Relaxed surfaces of AgCuIn2Sn2S8 (C2221)

Miller indices refer to the conventional cell with roughly a = 10.6 Å, b = 10.6 Å, c = 10.6 Å. A slab's termination, or an adsorbate's site, needn't be the most stable one. Unless it was free, the lattice is the bulk crystal's, which may come from another functional.

A (100) slab (4 Ag, 4 Cu, 8 In, 32 S and 8 Sn atoms), relaxed in r2SCAN+rVV10 with the first 28 atoms held:
56
Lattice="10.6118 0 0 0 10.6409 0 0 0 23.7853" pbc="T T F"
S 3.874 1.389 9.816
S 6.737 9.252 9.816
Sn 1.327 1.342 9.938
S 9.339 1.274 9.927
S 1.388 3.871 9.851
In 3.987 4.01 9.916
In 6.625 6.631 9.916
S 9.224 6.77 9.851
Sn 9.285 9.299 9.938
S 1.272 9.366 9.927
S 6.63 4.003 9.986
S 3.981 6.638 9.986
Ag 5.306 0 11.237
Ag 0 5.32 11.267
S 1.325 1.318 12.518
S 9.287 9.323 12.518
In 9.293 1.311 12.588
S 4.034 4.046 12.577
Sn 6.633 3.979 12.566
S 6.578 6.595 12.577
Sn 3.979 6.662 12.566
In 1.319 9.33 12.588
S 6.694 1.45 12.654
S 9.18 3.931 12.688
S 1.431 6.71 12.688
S 3.918 9.191 12.654
Cu 2.653 2.703 13.911
Cu 7.959 7.938 13.911
S 6.549 1.242 7.121
S 9.331 4.028 7.064
S 1.28 6.613 7.064
S 4.063 9.399 7.121
S 3.901 3.819 7.228
S 6.711 6.822 7.228
S 1.419 1.333 7.343
In 1.253 4.063 7.332
In 9.359 6.578 7.332
S 9.193 9.308 7.343
Sn 3.992 1.289 7.374
Sn 6.62 9.352 7.374
Cu 8.06 2.623 8.417
Cu 2.552 8.018 8.417
In 6.455 1.149 15.122
Sn 9.402 4.103 15.108
Sn 1.21 6.538 15.108
In 4.157 9.492 15.122
S 6.854 3.813 15.262
S 3.757 6.828 15.262
S 9.061 1.601 15.393
S 1.291 4.037 15.401
S 9.321 6.604 15.401
S 1.55 9.04 15.393
S 3.969 1.338 15.466
S 6.642 9.303 15.466
Ag 0 0 15.832
Ag 5.306 5.32 15.97

A (001) slab (4 Ag, 4 Cu, 8 In, 32 S and 8 Sn atoms), relaxed in r2SCAN+rVV10 with the first 26 atoms held:
56
Lattice="7.5225 0 0 0.0071 15.045 0 0 0 25.0118" pbc="T T F"
S 5.608 3.719 11.125
S 5.611 11.241 11.125
S 1.914 0.136 11.241
S 5.606 0.054 11.178
Sn 3.765 1.862 11.18
In 7.514 1.863 11.172
S 5.609 7.576 11.178
S 1.918 7.658 11.241
Sn 3.768 9.384 11.18
In 7.518 9.385 11.172
S 1.916 3.644 11.284
S 1.92 11.166 11.284
Cu 5.614 5.612 12.506
Cu 5.618 13.134 12.506
S 3.645 1.914 13.727
S 3.648 9.437 13.727
S 0.136 1.914 13.771
Sn 1.864 3.764 13.832
S 0.056 5.606 13.834
In 1.866 7.513 13.84
S 0.14 9.437 13.771
Sn 1.867 11.286 13.832
S 0.06 13.128 13.834
In 1.87 15.036 13.84
S 3.721 5.606 13.887
S 3.725 13.128 13.887
S 3.959 5.642 8.03
S 3.94 13.048 8.03
S 7.434 5.662 8.214
S 7.41 13.067 8.2
Cu 1.807 2.094 8.29
S 7.212 1.926 8.451
S 7.349 9.448 8.492
S 3.91 1.925 8.586
In 5.654 7.5 8.631
S 3.842 9.443 8.616
Sn 5.654 11.319 8.645
Sn 5.685 4.04 8.664
In 5.645 14.753 8.663
Ag 2.03 5.624 9.674
Ag 1.999 13.136 9.662
Ag 5.625 2.01 15.307
Ag 5.61 9.512 15.388
S 1.91 3.896 16.406
In 7.368 5.534 16.367
Sn 3.921 5.594 16.36
S 1.958 11.408 16.432
Sn 3.916 13.236 16.359
In 7.356 13.286 16.367
S 1.913 14.798 16.522
S 1.958 7.254 16.57
Cu 2.245 9.338 16.71
S 5.637 7.341 16.791
S 5.568 14.998 16.828
S 5.565 3.877 17.002
S 5.622 11.528 16.954

A (111) slab (4 Ag, 4 Cu, 8 In, 32 S and 8 Sn atoms), relaxed in r2SCAN+rVV10 with the first 22 atoms held:
56
Lattice="7.5225 0 0 0.0035 13.0076 0 0 0 25.9436" pbc="T T F"
S 5.606 1.112 11.015
S 1.914 1.211 10.985
S 0.136 4.304 10.997
S 3.645 4.268 10.972
S 1.918 7.566 10.994
S 5.61 7.739 11.025
S 3.881 10.733 11.027
S 7.39 10.768 11.052
Ag 5.632 5.422 11.819
Ag 1.894 11.914 11.836
In 1.863 3.247 12.607
Sn 5.662 9.748 12.596
Cu 1.912 7.598 13.337
Cu 5.611 1.059 13.386
S 3.805 8.728 14.131
S 7.47 8.685 14.1
S 5.608 11.846 14.132
S 0.053 2.139 14.16
S 3.718 2.182 14.19
S 1.917 5.378 14.172
S 5.608 5.382 14.275
S 1.916 11.932 14.285
S 0 0.006 8.006
S 3.757 0.051 8.032
S 5.581 3.225 8.036
S 1.924 3.281 8.046
S 5.603 9.725 8.041
S 0.032 6.463 8.061
S 3.753 6.506 8.086
S 1.943 9.77 8.069
Cu 1.881 11.956 8.338
Cu 5.653 5.398 8.395
In 7.51 2.16 9.44
In 0.007 8.68 9.425
Sn 3.774 8.681 9.448
In 5.66 11.937 9.43
Sn 3.763 2.159 9.461
Sn 1.871 5.412 9.457
Sn 3.743 4.325 15.648
Sn 1.863 1.088 15.675
In 0.014 4.321 15.653
In 5.66 7.598 15.666
Sn 3.781 10.81 15.689
In 7.511 10.808 15.695
S 1.923 3.219 17.074
S 5.602 9.769 17.093
Ag 5.662 1.047 17.199
S 5.595 3.431 17.203
S 3.893 6.356 17.208
S 1.925 9.931 17.189
S 0.218 12.936 17.204
S 3.605 12.906 17.152
S 7.327 6.378 17.26
Ag 1.853 7.578 17.395
Sn 5.604 5.392 18.868
In 1.914 11.901 19.04
